Relaxed surfaces of Pd3Ag3Al4Zn2 (P-3m1)

Miller indices refer to the conventional cell with roughly a = 4.4 Å, c = 10.7 Å. A slab's termination, or an adsorbate's site, needn't be the most stable one. Unless it was free, the lattice is the bulk crystal's, which may come from another functional.

A (11-20) slab (15 Ag, 20 Al, 15 Pd and 10 Zn atoms), relaxed in r2SCAN:
60
Lattice="7.5851 0 0 0 10.7592 0 0 0 23.1585" pbc="T T F"
Ag 5.037 1.813 7.033
Ag 0 5.38 6.996
Ag 2.549 8.946 7.033
Al 2.499 0.909 7.189
Zn 0.016 2.68 7.154
Al 5.022 4.512 7.177
Al 2.563 6.247 7.177
Zn 7.57 8.079 7.154
Al 5.086 9.85 7.189
Pd 2.542 3.603 7.315
Pd 5.043 7.156 7.315
Pd 0 0 7.376
Al 6.272 0.927 9.312
Zn 3.837 2.658 9.338
Al 1.225 4.51 9.284
Al 6.36 6.249 9.284
Zn 3.748 8.101 9.338
Al 1.313 9.833 9.312
Ag 1.264 1.818 9.419
Ag 3.793 5.38 9.433
Ag 6.321 8.941 9.419
Pd 3.793 0 9.542
Pd 6.323 3.624 9.498
Pd 1.262 7.136 9.498
Pd 0 0 11.579
Al 2.503 0.936 11.579
Ag 5.071 1.788 11.579
Zn 0.021 2.672 11.579
Pd 2.51 3.652 11.579
Al 5.043 4.465 11.579
Ag 0 5.38 11.579
Al 2.542 6.294 11.579
Pd 5.075 7.107 11.579
Zn 7.564 8.087 11.579
Ag 2.514 8.971 11.579
Al 5.083 9.823 11.579
Pd 3.793 0 13.617
Ag 1.264 1.818 13.74
Pd 6.323 3.624 13.661
Ag 3.793 5.38 13.725
Pd 1.262 7.136 13.661
Ag 6.321 8.941 13.74
Al 6.272 0.927 13.847
Zn 3.837 2.658 13.82
Zn 3.748 8.101 13.82
Al 1.313 9.833 13.847
Al 1.225 4.51 13.875
Al 6.36 6.249 13.875
Pd 0 0 15.783
Pd 2.542 3.603 15.844
Pd 5.043 7.156 15.844
Al 2.499 0.909 15.97
Zn 0.016 2.68 16.004
Al 5.022 4.512 15.981
Al 2.563 6.247 15.981
Zn 7.57 8.079 16.004
Al 5.086 9.85 15.97
Ag 5.037 1.813 16.126
Ag 2.549 8.946 16.126
Ag 0 5.38 16.163

A (01-14) slab (15 Ag, 20 Al, 15 Pd and 10 Zn atoms), relaxed in r2SCAN:
60
Lattice="4.3793 0 0 0 18.5983 0 0 0 23.2626" pbc="T T F"
Ag 2.19 6.163 7.015
Ag 2.19 12.459 7.086
Ag 2.19 18.592 7.051
Zn 0 1.566 7.206
Al 0 4.605 7.223
Al 0 7.754 7.226
Zn 0 10.854 7.229
Al 0 14.004 7.224
Al 0 17.021 7.225
Pd 2.19 3.149 7.388
Pd 2.19 9.208 7.398
Pd 2.19 15.532 7.352
Al 2.19 1.502 9.327
Al 2.19 10.912 9.309
Zn 2.19 4.723 9.403
Al 2.19 7.667 9.364
Zn 2.19 13.913 9.397
Al 2.19 17.086 9.355
Ag 0 3.105 9.466
Ag 0 9.292 9.458
Ag 0 15.492 9.481
Pd 0 6.22 9.553
Pd 0 12.385 9.59
Pd 0 18.587 9.559
Pd 2.19 9.323 11.541
Al 0 1.56 11.624
Pd 2.19 3.094 11.631
Al 0 4.627 11.639
Zn 0 7.784 11.634
Al 0 10.811 11.624
Ag 2.19 12.393 11.631
Al 0 13.974 11.638
Zn 0 17.001 11.628
Ag 2.19 18.576 11.612
Ag 2.19 6.209 11.65
Pd 2.19 15.462 11.721
Pd 0 6.198 13.703
Pd 0 12.4 13.673
Pd 0 18.565 13.71
Ag 0 3.082 13.797
Ag 0 9.293 13.781
Ag 0 15.494 13.804
Zn 2.19 1.464 13.86
Al 2.19 4.685 13.936
Al 2.19 7.699 13.907
Zn 2.19 10.872 13.865
Al 2.19 17.119 13.898
Al 2.19 13.873 13.953
Pd 2.19 3.038 15.874
Pd 2.19 9.253 15.91
Pd 2.19 15.577 15.865
Al 0 1.582 16.04
Al 0 7.764 16.038
Al 0 10.781 16.039
Zn 0 13.932 16.033
Al 0 17.031 16.037
Zn 0 4.621 16.056
Ag 2.19 0.024 16.247
Ag 2.19 6.193 16.211
Ag 2.19 12.326 16.176

A (01-13) slab (24 Ag, 32 Al, 24 Pd and 16 Zn atoms), relaxed in r2SCAN:
96
Lattice="4.3793 0 0 0 31.3185 0 0 0 24.8232" pbc="T T F"
Ag 0 3.858 7.376
Al 2.19 5.424 7.481
Al 0 21.065 7.452
Pd 2.19 22.381 7.769
Zn 0 23.96 7.817
Pd 0 6.768 7.864
Zn 2.19 8.36 7.862
Ag 0 9.961 8.001
Ag 2.19 25.567 7.973
Al 0 27.104 8.321
Al 2.19 11.466 8.365
Ag 2.19 0.267 8.644
Ag 0 15.937 8.607
Pd 2.19 28.593 8.65
Pd 0 12.953 8.709
Al 2.19 14.427 8.733
Al 0 30.037 8.673
Zn 2.19 17.367 9.02
Al 2.19 20.217 8.992
Zn 0 1.736 9.063
Pd 2.19 3.35 9.321
Pd 0 18.973 9.323
Al 0 4.944 9.687
Ag 2.19 6.526 9.903
Ag 0 22.052 9.854
Al 2.19 23.666 9.919
Al 0 8.118 9.989
Pd 0 25.138 10.329
Pd 2.19 9.521 10.438
Zn 2.19 26.699 10.402
Zn 0 11.069 10.476
Ag 2.19 12.656 10.805
Ag 0 28.309 10.771
Al 0 14.237 10.897
Al 2.19 29.866 10.854
Al 2.19 1.468 11.134
Al 0 17.09 11.126
Pd 0 0.011 11.268
Pd 2.19 15.68 11.391
Ag 2.19 18.708 11.403
Ag 0 2.989 11.512
Zn 0 20.224 11.635
Zn 2.19 4.569 11.666
Pd 2.19 21.804 11.939
Pd 0 6.189 11.992
Al 0 23.273 12.15
Al 2.19 7.675 12.25
Ag 2.19 24.836 12.352
Ag 0 9.238 12.472
Al 0 26.4 12.573
Al 2.19 10.801 12.674
Pd 2.19 27.885 12.832
Pd 0 12.27 12.884
Zn 2.19 13.85 13.188
Zn 0 29.505 13.158
Ag 2.19 31.085 13.311
Ag 0 15.366 13.42
Pd 0 18.394 13.433
Pd 2.19 2.745 13.555
Al 0 1.288 13.689
Al 2.19 16.985 13.697
Al 2.19 19.837 13.927
Al 0 4.208 13.969
Ag 0 21.418 14.018
Ag 2.19 5.766 14.052
Zn 2.19 23.005 14.347
Zn 0 7.375 14.422
Pd 0 24.553 14.385
Pd 2.19 8.936 14.494
Al 2.19 25.956 14.834
Al 0 10.408 14.904
Ag 0 27.548 14.921
Ag 2.19 12.022 14.969
Al 2.19 29.13 15.137
Pd 2.19 15.101 15.5
Pd 0 30.724 15.503
Zn 2.19 1.019 15.76
Al 0 13.857 15.831
Zn 0 16.707 15.803
Al 0 19.647 16.09
Pd 2.19 21.121 16.114
Ag 0 2.489 16.179
Al 2.19 4.037 16.15
Pd 0 5.481 16.173
Ag 2.19 18.137 16.217
Al 2.19 6.97 16.502
Al 0 22.608 16.458
Ag 2.19 24.113 16.822
Ag 0 8.508 16.85
Zn 2.19 10.114 17.006
Zn 0 25.714 16.961
Pd 2.19 27.306 16.959
Pd 0 11.693 17.055
Al 0 28.65 17.342
Al 2.19 13.009 17.371
Ag 2.19 30.216 17.448

A (0001) slab (3 Ag, 4 Al, 3 Pd and 2 Zn atoms), relaxed in r2SCAN with the first 4 atoms held:
12
Lattice="4.3793 0 0 -2.1896 3.7926 0 0 0 24.267" pbc="T T F"
Ag 2.19 1.264 10.794
Zn 0 0 11.686
Pd 0 2.528 12.636
Al 2.19 1.264 13.465
Ag 0 2.528 7.413
Al 2.19 1.264 8.179
Pd 0 0 8.92
Al 0 2.528 10.006
Ag 0 0 14.289
Al 0 2.528 15.842
Pd 2.19 1.264 15.983
Zn 0 0 16.856
